Relaxed structures: Ama2 Sr2SnS4(100) on Pn-3m Cu2O(110)

2 cells of Sr2SnS4(100) on 3 of Cu2O(110), with [001] along [1-11]; the film is strained by +0.9% and +0.6% in the plane and −0.5% along its normal. The learned potential PET-MAD placed the film on the substrate, for up to three pairs of terminations. DFT then relaxed up to 6 Å on each side of the interface, with the rest of the substrate held and the rest of the film rigid, and the same atoms of each slab alone.

The interface (96 Cu, 48 O, 32 S, 8 Sn and 16 Sr atoms), relaxed in r2SCAN+rVV10:
200
Lattice="4.2398 5.996 0 -8.4796 5.996 0 0 0 56" pbc="T T F"
Cu -2.422 3.002 6.755
Cu 1.818 3.002 6.755
Cu -2.422 8.998 6.755
O -4.191 3.002 7.408
O 0.049 3.002 7.408
O -6.235 6.001 7.437
O -1.995 6.001 7.437
O 2.245 6.001 7.437
O -4.191 8.998 7.408
Cu -0.877 1.411 7.566
Cu -5.115 4.595 7.57
Cu -0.875 4.595 7.57
Cu -5.117 7.407 7.566
Cu -0.877 7.407 7.566
Cu -5.115 10.591 7.57
Cu -7.337 6.001 8.884
Cu -3.097 6.001 8.884
Cu 1.143 6.001 8.884
Cu -3.316 2.997 9.071
Cu 0.923 2.997 9.071
Cu -3.316 8.993 9.071
Cu -1 1.518 10.427
Cu -5.236 4.486 10.422
Cu -0.996 4.486 10.422
O -8.429 6.001 10.384
O -4.189 6.001 10.384
O 0.05 6.001 10.384
Cu -5.24 7.514 10.427
Cu -1 7.514 10.427
Cu -5.236 10.482 10.422
O -2.087 3.004 10.451
O -6.327 9 10.451
O -2.087 9 10.451
Cu -3.18 2.998 11.906
Cu 1.06 2.998 11.906
Cu -7.42 5.996 11.906
Cu -3.18 5.996 11.906
Cu 1.06 5.996 11.906
Cu -3.18 8.994 11.906
Cu -1.06 1.499 13.405
O -4.24 2.998 13.405
O 0 2.998 13.405
Cu -5.3 4.497 13.405
Cu -1.06 4.497 13.405
Cu 3.18 4.497 13.405
O -6.36 5.996 13.405
O -2.12 5.996 13.405
O 2.12 5.996 13.405
Cu -5.3 7.495 13.405
Cu -1.06 7.495 13.405
O -4.24 8.994 13.405
Cu -3.18 2.998 14.904
Cu 1.06 2.998 14.904
Cu -7.42 5.996 14.904
Cu -3.18 5.996 14.904
Cu 1.06 5.996 14.904
Cu -3.18 8.994 14.904
O 0 0 16.403
Cu -1.06 1.499 16.403
O -2.12 2.998 16.403
O 2.12 2.998 16.403
Cu -5.3 4.497 16.403
Cu -1.06 4.497 16.403
Cu 3.18 4.497 16.403
O -4.24 5.996 16.403
O 0 5.996 16.403
Cu -5.3 7.495 16.403
Cu -1.06 7.495 16.403
O -2.12 8.994 16.403
Cu -3.18 2.998 17.902
Cu 1.06 2.998 17.902
Cu -7.42 5.996 17.902
Cu -3.18 5.996 17.902
Cu 1.06 5.996 17.902
Cu -3.18 8.994 17.902
Cu -1.06 1.499 19.401
O -4.24 2.998 19.401
O 0 2.998 19.401
Cu -5.3 4.497 19.401
Cu -1.06 4.497 19.401
Cu 3.18 4.497 19.401
O -6.36 5.996 19.401
O -2.12 5.996 19.401
O 2.12 5.996 19.401
Cu -5.3 7.495 19.401
Cu -1.06 7.495 19.401
O -4.24 8.994 19.401
Cu -3.18 2.998 20.9
Cu 1.06 2.998 20.9
Cu -7.42 5.996 20.9
Cu -3.18 5.996 20.9
Cu 1.06 5.996 20.9
Cu -3.18 8.994 20.9
O 0 0 22.399
Cu -1.06 1.499 22.399
O -2.12 2.998 22.399
O 2.12 2.998 22.399
Cu -5.3 4.497 22.399
Cu -1.06 4.497 22.399
Cu 3.18 4.497 22.399
O -4.24 5.996 22.399
O 0 5.996 22.399
Cu -5.3 7.495 22.399
Cu -1.06 7.495 22.399
O -2.12 8.994 22.399
Cu -3.18 2.998 23.898
Cu 1.06 2.998 23.898
Cu -7.42 5.996 23.898
Cu -3.18 5.996 23.898
Cu 1.06 5.996 23.898
Cu -3.18 8.994 23.898
O -2.015 6.022 25.306
Cu -1 7.562 25.342
Cu -1.119 1.434 25.385
O -0.045 2.927 25.357
O -4.174 3.07 25.428
Cu -1.056 4.461 25.361
Cu 3.109 4.458 25.409
Cu -5.253 4.572 25.37
O -6.4 6.026 25.41
Cu -5.325 7.512 25.367
O -4.25 9.001 25.381
O 2.031 5.947 25.452
Cu -2.972 9.083 26.715
Cu -7.59 5.886 26.823
Cu -3.109 6.249 26.766
Cu -3.105 2.942 26.936
Cu 0.899 5.979 26.91
Cu 0.814 2.803 26.977
Cu -5.03 4.831 28.034
Cu 2.571 4.359 28.134
Cu -1.068 7.692 28.15
Cu -1.176 4.428 28.194
O -1.898 9.318 28.196
Cu -1.136 1.245 28.286
O -0.295 6.037 28.306
O -4.095 6.423 28.258
Cu -5.451 7.592 28.261
O -4.481 11.628 28.257
O -2.068 2.829 28.478
O 1.641 2.751 28.624
Cu -3.231 3.69 29.663
Sr -3.435 10.086 29.803
Cu 1.029 1.467 29.88
Cu -0.238 5.914 30.232
S 1.891 5.164 30.556
S -4.73 4.723 30.783
S -7.508 6.374 31.802
S -1.26 6.127 32.123
S -1.716 2.928 32.313
Sn -3.689 6.329 32.282
Sn 2.797 6.561 32.254
S -4.079 8.714 32.401
Sr 1.422 3.145 32.622
Sr -0.345 8.743 32.889
S -4.327 5.35 34.426
S 2.158 5.495 34.357
Sr -3.347 10.762 34.676
Sr -1.344 4.719 34.79
S 0.313 2.046 35.328
S -1.84 7.995 35.366
Sn 1.167 3.154 37.276
S -2.835 3.576 37.278
S -6.279 5.331 37.277
S 0.08 5.331 37.277
Sr -3.772 6.746 37.281
Sr 2.587 6.746 37.281
Sn -0.953 9.15 37.276
S -4.955 9.572 37.278
S 0.311 2.037 39.221
S -1.809 8.033 39.221
Sr -1.315 4.642 39.763
Sr -3.435 10.638 39.763
S -4.312 5.303 40.305
S 2.048 5.303 40.305
S -1.82 2.848 42.246
Sr 1.486 3.026 42.243
S -7.487 6.188 42.247
S -1.127 6.188 42.247
Sn -3.543 6.483 42.249
Sn 2.817 6.483 42.249
S -3.94 8.844 42.246
Sr -0.634 9.022 42.243
S -4.313 5.3 44.189
S 2.047 5.3 44.189
Sr -1.311 4.66 44.74
Sr -3.365 10.663 44.777
S 0.378 2.072 45.213
S -1.84 8.069 45.194
Sr -4.079 6.863 46.795
Sr 2.762 6.679 47.052
Sn 1.151 3.197 47.208
S -3.016 3.433 47.195
S 0.165 5.421 47.174
S -5.009 9.638 47.243
Sn -1.172 9.024 47.321
S -6.357 5.224 47.466
S -2.099 7.551 48.979
S 0.094 2.202 49.111
Sr -1.503 4.678 49.268

The strained slab of Ama2 Sr2SnS4(100) alone (32 S, 8 Sn and 16 Sr atoms), relaxed in r2SCAN+rVV10:
56
Lattice="4.2398 5.996 0 -8.4796 5.996 0 0 0 32" pbc="T T F"
Sr -3.372 10.495 6.473
S 2.258 5.188 6.644
S -4.707 4.878 6.782
S -1.248 6.103 8.277
Sn -3.63 6.247 8.442
S -1.753 2.847 8.504
S -7.451 6.309 8.584
Sn 2.843 6.504 8.552
S -4.055 8.641 8.555
Sr 1.35 3.186 8.688
Sr -0.435 8.78 8.964
S 2.024 5.403 10.543
S -4.298 5.297 10.564
Sr -1.327 4.74 10.974
Sr -3.442 10.645 11.006
S 0.283 2.076 11.569
S -1.837 8.012 11.579
Sn 1.147 3.18 13.502
S -2.855 3.601 13.504
S -6.299 5.356 13.503
S 0.061 5.356 13.503
Sr -3.792 6.771 13.506
Sr 2.568 6.771 13.506
Sn -0.973 9.176 13.502
S -4.975 9.597 13.504
S 0.291 2.062 15.446
S -1.829 8.058 15.446
Sr -1.335 4.667 15.989
Sr -3.455 10.663 15.989
S -4.332 5.329 16.53
S 2.028 5.329 16.53
S -1.84 2.873 18.472
Sr 1.466 3.051 18.469
S -7.507 6.214 18.473
S -1.147 6.214 18.473
Sn -3.563 6.508 18.474
Sn 2.797 6.508 18.474
S -3.96 8.869 18.472
Sr -0.654 9.047 18.469
S -4.333 5.325 20.415
S 2.027 5.325 20.415
Sr -1.331 4.686 20.966
Sr -3.385 10.689 21.003
S 0.358 2.097 21.439
S -1.86 8.094 21.42
Sr -4.099 6.889 23.021
Sr 2.742 6.705 23.278
Sn 1.131 3.223 23.433
S -3.036 3.459 23.421
S 0.145 5.447 23.4
Sn -1.192 9.049 23.546
S -5.029 9.664 23.469
S -6.377 5.249 23.692
S -2.119 7.576 25.205
S 0.074 2.228 25.337
Sr -1.522 4.704 25.494
